Relaxed structures: amorphous Hf63Zr16Sc14Y7 oxynitride with 13% N

A learned potential made each cell by melting and quenching, and DFT then relaxed it at 0 K.

A cell of the glass, with its volume free (Hf22N8O56Sc5Y3Zr6), relaxed in r2SCAN+rVV10:
100
Lattice="10.9109 0 0 0 10.9109 0 0 0 10.9109" pbc="T T T"
O 8.926 0.636 0.307
O 1.071 3.099 0.284
O 6.616 7.18 0.598
Y 1.345 0.964 0.816
O 4.395 4.814 0.806
O 2.983 10.374 0.764
O 10.155 5.587 1.049
O 1.434 7.584 1.006
O 5.495 9.812 1.022
O 0.378 9.875 0.983
O 6.043 1.66 1.094
N 3.391 1.965 1.25
Hf 10.272 3.469 1.294
Hf 6.331 5.316 1.339
Hf 3.307 6.629 1.573
O 8.766 9.387 1.564
O 8.403 2.498 1.843
O 2.022 5.094 2.065
O 10.755 1.572 2.283
Hf 8.918 0.379 2.432
Y 7.044 8.409 2.463
O 7.932 5.5 2.606
Zr 3.895 10.141 2.574
Hf 4.723 2.452 2.706
O 5.065 6.619 2.698
Zr 1.014 8.982 2.699
O 6.165 3.839 2.876
N 3.015 8.344 2.898
Sc 9.746 6.208 3.016
O 1.889 10.796 3.249
O 10.125 4.247 3.259
Zr 8.112 3.576 3.62
O 5.383 9.196 3.674
O 10.257 10.114 3.739
O 7.484 10.641 3.688
O 4.77 0.757 3.82
Hf 2.077 4.398 3.93
O 8.511 7.632 3.901
O 0.267 7.555 4.005
O 9.207 1.793 4.288
N 3.838 3.453 4.254
Zr 0.264 1.021 4.366
O 1.429 2.532 4.624
O 2.885 6.145 4.634
Hf 4.326 7.622 4.565
Hf 6.031 10.684 5.111
Sc 5.454 4.342 5.242
Sc 9.526 8.665 5.161
N 7.243 3.335 5.422
O 0.81 4.997 5.374
O 5.721 6.379 5.51
Hf 1.346 7.084 5.807
O 2.918 8.402 5.836
O 5.38 8.963 6.024
Y 2.974 2.166 6.229
O 10.483 0.875 6.319
Sc 8.649 2.103 6.316
O 10.251 6.583 6.457
O 7.324 0.542 6.627
O 4.777 0.669 6.679
O 0.161 8.862 6.729
O 2.221 0.103 6.8
O 4.695 3.508 6.912
N 8.224 8.637 6.874
Hf 6.488 7.378 7.105
Hf 0.4 4.542 7.27
O 9.492 3.652 7.365
Sc 3.785 9.752 7.354
O 1.844 6.062 7.5
O 1.603 3.093 7.585
Hf 0.476 10.613 7.674
Zr 5.597 2.115 7.984
Hf 9.604 7.499 8.052
O 7.895 6.254 8.198
Hf 7.62 10.152 8.209
O 5.137 6.482 8.326
O 5.91 8.969 8.35
O 2.53 8.425 8.423
O 7.432 2.743 8.611
O 9.515 10.636 8.702
Hf 3.287 6.607 8.829
Hf 8.484 4.446 8.997
O 10.322 5.522 8.993
N 4.224 2.384 9.525
O 4.005 10.145 9.464
O 6.463 0.6 9.555
O 1.169 10.83 9.601
N 10.859 8.111 9.722
O 7.972 8.85 9.819
O 2.213 5.375 10.094
Zr 5.607 8.529 10.343
Hf 2.114 9.118 10.309
O 9.376 3.256 10.418
Hf 0.45 6.313 10.604
Hf 9.631 9.669 10.61
Hf 4.616 0.73 10.743
O 7.113 4.283 10.704
N 3.762 7.599 10.662
Hf 7.577 2.102 10.759
Hf 3.086 3.554 10.828

A cell of the glass, with its volume free (Hf24N9O57Sc5Y2Zr6), relaxed in r2SCAN+rVV10:
103
Lattice="10.9711 0 0 0 10.9711 0 0 0 10.9711" pbc="T T T"
O 4.817 0.042 0.012
O 0.741 4.486 0.179
O 7.158 8.738 0.155
Zr 4.941 2.08 0.256
N 2.968 2.416 0.365
Hf 5.632 5.321 0.367
Hf 8.271 6.963 0.698
O 6.566 3.445 1.111
Hf 5.337 9.358 1.085
O 10.63 10.254 1.097
N 9.585 5.492 1.286
O 1.082 6.829 1.325
O 9.205 2.796 1.511
Hf 10.759 1.214 1.785
Zr 7.537 1.608 1.908
Sc 10.858 8.462 1.913
O 6.636 10.759 1.932
O 2.656 4.679 2.042
O 6.995 5.97 1.957
O 4.646 6.466 1.953
O 3.582 8.908 2.055
Hf 0.42 4.862 2.251
O 1.747 0.631 2.395
O 4.786 1.892 2.381
O 8.912 8.418 2.367
Hf 2.725 2.589 2.482
O 0.746 2.874 2.521
Hf 8.257 4.446 2.574
Hf 2.773 6.866 2.652
O 9.061 0.506 2.856
O 6.234 8.619 3.078
O 1.356 8.449 3.358
Hf 7.871 9.842 3.433
Zr 2.594 10.143 3.499
O 9.935 4.226 3.608
Hf 5.823 6.578 3.63
O 7.287 2.876 3.721
O 1.127 5.796 3.958
Zr 5.087 1.462 4.408
O 7.774 5.662 4.354
O 3.633 7.108 4.431
O 6.649 0.17 4.535
O 3.036 2.068 4.476
N 5.283 4.908 4.712
N 4.128 10.615 4.835
O 9.996 7.105 5.005
O 1.478 10.314 5.191
Hf 10.499 5.141 5.286
Hf 6.843 3.954 5.494
N 8.115 9.313 5.537
N 6.012 7.5 5.59
Y 1.07 7.878 5.641
Hf 5.778 9.569 5.627
Hf 8.105 7.279 5.738
Sc 2.321 0.904 6.084
O 5.65 2.367 6.142
O 0.613 3.499 6.124
Hf 4.409 6.163 6.188
O 8.91 4.236 6.423
O 3.546 4.331 6.763
O 0.272 5.998 6.931
O 2.591 6.739 7.004
O 10.926 9.118 7.072
N 8.824 1.032 7.195
Zr 10.063 2.639 7.316
Hf 9.129 10.046 7.258
O 6.296 4.424 7.472
Hf 1.69 4.707 7.524
O 3.638 1.213 7.625
O 5.579 9.876 7.568
O 0.902 1.001 7.709
O 8.116 7.059 7.682
Hf 4.683 3.087 7.919
O 2.941 9.289 7.946
O 4.91 6.848 8.059
Sc 7.986 5.168 8.52
Hf 1.06 9.821 8.647
O 0.253 3.379 8.782
O 7.828 10.007 8.842
O 2.761 3.367 8.863
Y 6.487 8.093 8.917
Hf 4.219 10.632 8.935
Hf 7.64 1.235 8.971
O 8.57 3.079 8.977
Hf 3.215 7.387 9.004
O 5.658 1.537 9.114
O 1.836 5.755 9.279
O 10.206 10.359 9.265
O 9.714 5.456 9.529
Hf 1.595 1.869 9.575
O 1.293 8.138 9.703
O 2.32 0.016 9.795
O 4.588 8.745 10.033
O 4.944 3.837 10.05
N 7.038 6.132 10.188
Hf 0.229 6.451 10.391
Sc 9.921 3.608 10.566
O 3.912 6.165 10.574
Sc 2.775 4.493 10.701
Zr 8.945 10.016 10.765
N 8.079 0.904 10.908
O 0.052 1.802 10.867
O 9.875 7.988 10.914

A cell of the glass, with its volume free (Hf22N8O54Sc5Y3Zr5), relaxed in r2SCAN+rVV10:
97
Lattice="10.7636 0 0 0 10.7636 0 0 0 10.7636" pbc="T T T"
Sc 3.726 8.22 0.015
Sc 6.554 2.277 0.067
Zr 2.975 2.717 0.098
O 6.98 0.297 0.61
O 7.509 5.721 0.655
O 9.8 1.006 0.877
O 1.957 1.056 1.068
O 4.626 1.845 1.234
Hf 0.855 8.275 1.33
O 4.585 9.464 1.337
O 7.761 2.987 1.422
Sc 8.725 10.154 1.38
Y 5.415 5.425 1.535
O 3.938 6.925 1.54
O 10.319 4.647 1.598
O 2.699 3.847 1.745
Hf 9.676 2.759 1.823
Hf 9.135 6.357 1.85
Zr 5.744 0.154 2.239
O 8.333 8.257 2.225
O 2.276 9.023 2.453
O 10.55 9.688 2.508
N 0.313 6.903 2.73
Sc 1.374 0.247 2.781
O 7.904 0.355 3.059
Hf 3.882 2.699 3.116
Zr 4.175 8.258 3.117
O 0.312 1.952 3.205
O 4.966 4.322 3.351
O 5.779 6.807 3.384
O 3.207 0.698 3.635
O 5.684 1.74 3.685
O 8.371 6.159 3.74
N 5.806 9.453 3.698
O 8.913 3.141 3.9
Hf 7.215 8.082 3.971
Hf 10.644 8.367 4.117
Hf 1.766 5.27 4.18
O 3.261 6.604 4.34
Hf 7.577 1.702 4.454
N 2.463 3.315 4.549
O 1.016 9.927 4.735
O 10.724 4.635 5.001
Hf 10.748 2.534 5.073
O 8.949 8.765 5.143
Sc 8.601 4.831 5.162
Y 5.207 5.544 5.208
O 3.672 8.839 5.237
O 9.421 1.069 5.448
O 0.804 7.12 5.441
Hf 2.869 10.635 5.411
O 6.796 4.075 5.586
O 6.709 7.211 5.958
O 1.436 1.317 6.067
O 6.799 1.46 6.329
N 2.351 5.217 6.271
Hf 2.636 7.424 6.34
Zr 2.704 3.181 6.587
O 9.224 6.115 6.709
Y 10.605 10.536 6.67
O 3.995 0.701 6.892
O 8.936 3.353 6.874
Hf 8.421 7.918 6.949
Hf 0.394 5.448 7.004
O 1.988 9.463 7.094
O 0.724 3.389 7.234
O 4.341 6.664 7.24
O 4.593 3.703 7.302
O 7 9.395 7.362
Hf 6.968 3.278 7.499
Zr 5.877 0.244 7.648
O 9.987 8.801 7.841
O 1.373 6.949 8.009
Hf 5.737 7.809 8.181
O 6.527 5.103 8.387
O 10.429 0.913 8.568
Hf 2.947 10.379 8.597
Hf 10.074 2.906 8.712
O 6.253 1.77 8.84
O 7.66 7.361 8.801
N 4.718 9.456 8.839
Hf 4.44 5.019 8.896
O 10.326 5.01 8.914
O 2.503 1.45 9.248
Hf 0.347 8.082 9.348
O 8.19 3.45 9.39
O 2.589 4.486 9.613
Hf 8.287 5.618 9.609
O 4.94 6.806 9.807
N 1.874 9.45 10.035
Hf 0.586 0.597 10.404
N 0.422 2.936 10.483
O 5.004 3.878 10.48
N 9.979 6.751 10.646
Hf 0.746 5.079 10.683
O 10.261 9.466 10.745
O 1.785 6.955 10.762

A cell of the glass, with its volume free (Hf22N8O56Sc5Y3Zr6), relaxed in r2SCAN+rVV10:
100
Lattice="10.8615 0 0 0 10.8615 0 0 0 10.8615" pbc="T T T"
O 3.025 9.826 0.013
Hf 7.394 1.088 0.364
Hf 9.302 3.687 0.417
O 9.48 5.754 0.37
O 7.322 4.222 0.508
Zr 1.216 8.381 0.488
O 7.685 7.769 0.79
Zr 10.467 0.597 0.986
Hf 5.933 6.618 0.958
Sc 4.793 9.466 1.023
N 8.797 10.369 1.12
O 5.86 2.292 1.397
Hf 1.937 2.914 1.357
O 0.142 3.993 1.733
O 5.04 4.843 1.721
O 6.206 10.737 1.737
O 0.429 7.109 1.86
N 8.6 2.528 2.053
Hf 8.966 6.702 2.053
N 4.877 7.845 2.184
O 0.77 9.837 2.266
O 3.23 1.759 2.366
Hf 6.925 3.836 2.47
O 0.526 1.647 2.638
O 2.451 4.346 2.693
N 7.161 5.969 2.75
Hf 5.166 1.187 2.959
O 4.022 10.28 3.046
Hf 1.004 5.684 3.165
O 9.243 8.255 3.191
Sc 2.095 0.37 3.346
Y 7.694 9.839 3.263
Hf 9.857 3.166 3.479
O 9.795 5.422 3.482
Hf 4.099 4.878 3.596
O 2.771 6.635 3.614
O 5.445 3.211 3.83
Hf 3.943 8.262 3.912
Hf 0.049 8.926 4.131
O 6.686 0.814 4.219
O 8 4.007 4.318
O 2.091 9.375 4.433
O 0.601 4.147 4.7
O 6.598 8.285 4.724
O 9.39 10.187 4.696
Hf 7.016 6.188 4.801
O 4.928 6.369 4.828
O 0.453 7.036 4.781
O 9.706 1.904 5.087
N 2.22 1.254 5.391
O 3.599 4.115 5.436
Y 7.08 2.548 5.636
Hf 10.225 5.613 5.814
O 4.154 9.248 5.772
O 8.535 6.57 6.009
Hf 0.608 2.526 6.056
O 0.388 9.592 6.238
Hf 2.44 10.267 6.374
O 6.442 4.874 6.509
Zr 9.314 0.033 6.604
Hf 5.934 8.873 6.584
O 5.365 1.677 6.721
Sc 4.367 5.508 6.708
Hf 3.563 2.536 6.817
O 7.317 10.245 6.797
O 10.003 3.934 6.866
O 1.756 3.39 7.439
O 10.758 1.252 7.529
O 8.068 1.637 7.475
O 0.063 6.486 7.581
O 5.581 7.174 7.584
O 3.072 6.492 7.875
O 2.977 0.905 7.984
Zr 0.265 8.494 8.013
O 4.207 3.99 8.106
O 9.477 9.605 8.249
O 4.99 9.814 8.166
Hf 6.299 0.599 8.281
N 2.113 9.275 8.281
Hf 6.887 5.697 8.405
Sc 9.564 2.684 8.481
O 8.16 7.112 8.947
O 8.379 4.435 8.95
Zr 3.81 8.044 9.002
Y 2.266 4.767 9.084
Hf 9.83 5.902 9.289
Hf 2.058 0.142 9.593
O 6.096 2.027 9.706
O 0.051 4.205 9.657
N 7.119 10.418 9.847
O 5.634 5.525 9.93
O 10.624 7.737 9.962
Zr 8.514 9.118 10.245
N 9.283 1.831 10.386
O 2.469 7.153 10.401
O 0.364 10.093 10.392
O 5.205 8.08 10.455
Sc 5.234 3.626 10.678
O 1.344 1.567 10.815
O 3.156 3.673 10.788

A cell of the glass, with its volume free (Hf24N9O57Sc5Y2Zr6), relaxed in r2SCAN+rVV10:
103
Lattice="10.828 0 0 0 10.828 0 0 0 10.828" pbc="T T T"
O 7.822 7.072 0.123
O 4.972 7.797 0.082
O 4.148 10.651 0.205
O 0.64 6.806 0.321
N 3.467 3.197 0.436
O 8.519 4.561 0.394
O 5.705 4.68 0.721
Hf 0.406 8.852 0.691
Hf 1.559 5.11 0.81
O 6.851 10.331 1.041
Hf 2.754 1.138 1.194
N 8.608 1.923 1.201
O 0.832 2.224 1.21
O 9.583 9.929 1.329
Zr 6.812 6.198 1.631
Zr 5.045 9.299 1.582
N 1.365 10.435 1.564
Sc 10.481 0.735 2.182
Hf 4.45 3.678 2.153
Hf 9.189 3.83 2.163
Hf 7.198 0.942 2.369
N 0.098 4.942 2.441
O 5.448 1.95 2.49
O 2.823 4.95 2.562
O 6.179 7.816 2.612
O 3.636 10.55 2.606
O 3.419 7.954 2.676
O 0.478 8.078 2.677
N 8.25 5.562 2.927
O 2.94 2.344 3.02
Hf 2.017 9.402 3.298
O 5.357 5.196 3.409
Hf 9.936 6.752 3.414
O 6.043 10.284 3.456
O 10.308 2.578 3.586
O 7.592 2.983 3.57
Hf 1.315 3.544 3.563
O 8.613 0.502 3.733
O 8.678 8.307 3.7
O 0.455 10.714 4.034
Hf 3.476 6.414 4.076
Y 4.444 0.811 4.32
Sc 7.101 4.779 4.475
Zr 6.527 8.615 4.554
Sc 9.584 9.803 4.735
O 1.687 5.056 4.864
Hf 8.822 2.191 4.967
O 2.139 7.731 5.02
O 2.739 10.368 5.061
N 4.785 7.614 5.263
O 1.572 2.408 5.374
O 10.109 6.721 5.387
O 7.322 6.592 5.454
O 8.881 4.066 5.734
O 4.338 2.438 5.788
O 7.928 9.399 5.877
O 9.839 0.84 6.016
O 3.801 5.396 6.01
O 5.265 10.117 5.964
Hf 1.069 0.5 6.085
O 6.269 4.33 6.445
Hf 1.048 6.483 6.434
Hf 3.49 8.933 6.356
O 0.077 9.407 6.377
Zr 2.658 3.782 6.51
O 7.485 1.867 6.738
Hf 5.58 6.293 6.691
Hf 8.627 7.538 6.845
Hf 5.496 2.459 7.373
O 1.307 4.829 7.48
N 6.604 7.991 7.453
O 2.223 10.394 7.524
Hf 8.058 4.204 7.558
O 2.242 7.655 7.625
Zr 6.59 10.003 7.653
O 0.522 1.619 7.85
O 10.475 7.145 7.87
Zr 9.268 1.112 8.016
O 8.735 9.961 8.14
O 3.82 3.386 8.199
O 5.056 0.733 8.26
N 8.04 6.07 8.266
Sc 0.527 8.962 8.323
O 4.333 8.979 8.327
O 4.95 6.169 8.682
N 9.22 3.115 8.883
O 6.357 3.556 9.002
Hf 3.455 10.68 9.168
O 7.598 0.999 9.431
Hf 6.473 7.415 9.454
Sc 3.308 7.527 9.486
O 6.766 9.35 9.616
O 10.153 0.607 9.908
Hf 0.497 2.27 9.866
Hf 4.41 4.357 9.912
Y 9.719 6.089 9.903
O 9.949 8.649 9.937
O 1.949 9.038 9.93
O 2.211 1.224 9.954
O 0.454 4.269 10.248
Hf 7.815 2.828 10.323
O 3.031 5.759 10.363
Hf 8.469 10.18 10.435

A cell of the glass, with its volume free (Hf22N8O56Sc5Y3Zr6), relaxed in r2SCAN+rVV10:
100
Lattice="10.7819 0 0 0 10.7819 0 0 0 10.7819" pbc="T T T"
N 10.452 8.891 0.008
O 7.28 0.036 0.239
Hf 3.275 2.342 0.337
O 5.285 2.902 0.482
O 7.955 8.321 0.468
O 5.394 8.919 0.718
Zr 0.977 10.72 0.688
Hf 10.067 2.957 0.864
Zr 4.954 4.922 0.871
Hf 9.609 7.238 0.957
Hf 2.592 7.034 1.225
O 3.297 0.445 1.362
O 1.217 2.02 1.374
Hf 6.809 9.667 2.028
O 0.788 7.13 2.248
O 6.266 0.985 2.339
O 9.018 1.935 2.324
O 0.121 4.159 2.318
O 3.486 3.015 2.389
N 3.907 5.916 2.403
O 3.075 8.458 2.519
O 0.492 10.163 2.472
O 6.237 4.263 2.561
O 9.115 6.531 2.856
O 8.645 9.694 2.932
N 6.808 7.705 3.074
Hf 1.553 2.994 3.238
Hf 7.243 2.418 3.297
Y 4.276 0.856 3.441
O 5.285 9.726 3.44
Sc 9.738 0.513 3.583
Hf 7.326 5.718 3.579
Sc 0.059 5.624 3.686
Hf 4.816 7.781 3.682
Hf 1.396 8.779 3.765
Hf 4.201 4.381 3.932
O 8.478 4.029 4.089
O 2.582 10.393 4.192
O 0.31 1.868 4.309
Hf 8.705 8.194 4.292
N 2.094 4.639 4.423
O 5.482 2.624 4.519
O 5.49 5.887 4.454
O 7.983 1.084 4.676
O 10.71 7.519 4.733
O 2.817 2.127 4.854
O 0.048 10.072 4.989
O 2.542 7.803 5.284
Hf 1.453 0.596 5.499
N 7.944 6.63 5.507
O 10.594 5.048 5.678
O 5.242 8.024 5.737
O 8.38 9.282 5.995
Hf 8.994 3.946 6.099
O 4.305 4.522 6.084
O 6.983 4.232 6.31
Sc 1.099 6.596 6.318
Hf 2.45 3.565 6.438
Zr 5.962 6.075 6.52
O 9.294 2.013 6.626
Hf 7.975 0.392 6.652
Zr 5.605 2.782 6.745
O 6.072 0.819 6.814
O 2.709 10.302 6.809
Hf 3.731 8.507 6.96
O 1.406 1.855 7.179
Hf 8.566 7.605 7.31
N 3.836 2.646 7.696
O 1.736 5.014 7.673
O 10.449 7.117 7.885
O 2.201 7.587 7.876
O 4.626 6.797 7.955
O 9.377 4.268 8.105
Hf 3.289 0.831 8.227
N 7.282 6.331 8.186
O 10.589 10.132 8.431
Y 10.422 1.721 8.583
O 7.764 8.964 8.592
O 8.235 0.846 8.705
O 6.557 3.191 8.653
O 4.29 9.542 8.704
Sc 3.094 5.913 9.058
Zr 0.769 8.503 9.12
Sc 0.116 5.159 9.228
Hf 7.859 4.747 9.452
O 2.084 1.008 9.815
Y 6.18 7.619 9.764
O 4.623 1.014 9.883
O 0.325 3.321 9.944
Hf 8.805 9.991 10.005
Zr 6.67 1.814 10.175
O 1.44 6.521 10.186
O 3.25 4.278 10.475
N 9.437 5.607 10.592
O 4.119 6.747 10.603
O 10.085 0.889 10.736
O 6.547 5.662 10.74
O 2.239 9.09 10.655
Hf 4.026 9.989 10.715
O 8.18 3.062 10.76
